Relaxed crystal structures

CsLaSe2 (R-3m), relaxed in r2SCAN+rVV10:
{"group": "R-3m", "cell": {"a": 4.455, "c": 24.954}, "sites": [["Cs", "3a", 0, 0, 0], ["La", "3b", 0, 0, 0.5], ["Se", "6c", 0, 0, 0.2311]]}

TlLaSe3 (Pmmn), relaxed in r2SCAN+rVV10:
{"group": "Pmmn", "origin": 2, "cell": {"a": 5.916, "b": 4.454, "c": 11.344}, "sites": [["La", "2b", 0.25, 0.75, 0.1181], ["Se", "2a", 0.25, 0.25, 0.9446], ["Se", "4f", 0.0493, 0.25, 0.2892], ["Tl", "2a", 0.25, 0.25, 0.5714]]}

TlLaSe3 (P21/m), relaxed in r2SCAN+rVV10:
{"group": "P2_1/m", "cell": {"a": 4.425, "b": 5.968, "c": 11.17, "beta": 97.96}, "sites": [["La", "2e", 0.7911, 0.25, 0.1199], ["Se", "2e", 0.2287, 0.25, 0.9408], ["Se", "4f", 0.3517, 0.0507, 0.2956], ["Tl", "2e", 0.8672, 0.75, 0.4371]]}

RbLaSe3 (Pmmn), relaxed in r2SCAN+rVV10:
{"group": "Pmmn", "origin": 2, "cell": {"a": 6.249, "b": 4.54, "c": 10.989}, "sites": [["La", "2b", 0.25, 0.75, 0.1126], ["Se", "2a", 0.25, 0.25, 0.9362], ["Se", "4f", 0.0606, 0.25, 0.2827], ["Rb", "2a", 0.25, 0.25, 0.5833]]}

LaSeBr (Pnma), relaxed in r2SCAN+rVV10:
{"group": "Pnma", "cell": {"a": 7.915, "b": 4.739, "c": 9.038}, "sites": [["La", "4c", 0.276, 0.25, 0.1097], ["Se", "4c", 0.1499, 0.25, 0.423], ["Br", "4c", 0.0214, 0.25, 0.8382]]}

LaSeCl (Pnma), relaxed in r2SCAN+rVV10:
{"group": "Pnma", "cell": {"a": 7.504, "b": 4.742, "c": 9.171}, "sites": [["La", "4c", 0.2522, 0.25, 0.0894], ["Se", "4c", 0.1483, 0.25, 0.4061], ["Cl", "4c", -0.0009, 0.25, 0.8478]]}

LaSeCl (Pnma), relaxed in r2SCAN+rVV10:
{"group": "Pnma", "cell": {"a": 7.605, "b": 4.349, "c": 9.1}, "sites": [["La", "4c", 0.2415, 0.25, 0.131], ["Cl", "4c", 0.1346, 0.25, 0.4399], ["Se", "4c", 0.0409, 0.25, 0.8282]]}

KLaSe3 (Pmmn), relaxed in r2SCAN+rVV10:
{"group": "Pmmn", "origin": 2, "cell": {"a": 6.179, "b": 4.515, "c": 10.68}, "sites": [["La", "2b", 0.25, 0.75, 0.118], ["Se", "2a", 0.25, 0.25, 0.9352], ["Se", "4f", 0.0583, 0.25, 0.2941], ["K", "2a", 0.25, 0.25, 0.5877]]}

LaSeBr (P21/c), relaxed in r2SCAN+rVV10:
{"group": "P2_1/c", "cell": {"a": 7.213, "b": 7.391, "c": 7.323, "beta": 100.28}, "sites": [["La", "4e", 0.3116, 0.0427, 0.2075], ["Br", "4e", 0.0773, 0.3672, 0.3066], ["Se", "4e", 0.4356, 0.7589, 0.4896]]}

LaSeBr (Pca21), relaxed in r2SCAN+rVV10:
{"group": "Pca2_1", "cell": {"a": 7.386, "b": 7.103, "c": 7.216}, "sites": [["La", "4a", 0.0394, 0.3051, 0.25], ["Br", "4a", 0.3808, 0.0782, 0.1322], ["Se", "4a", 0.2487, 0.5561, -0.0031]]}
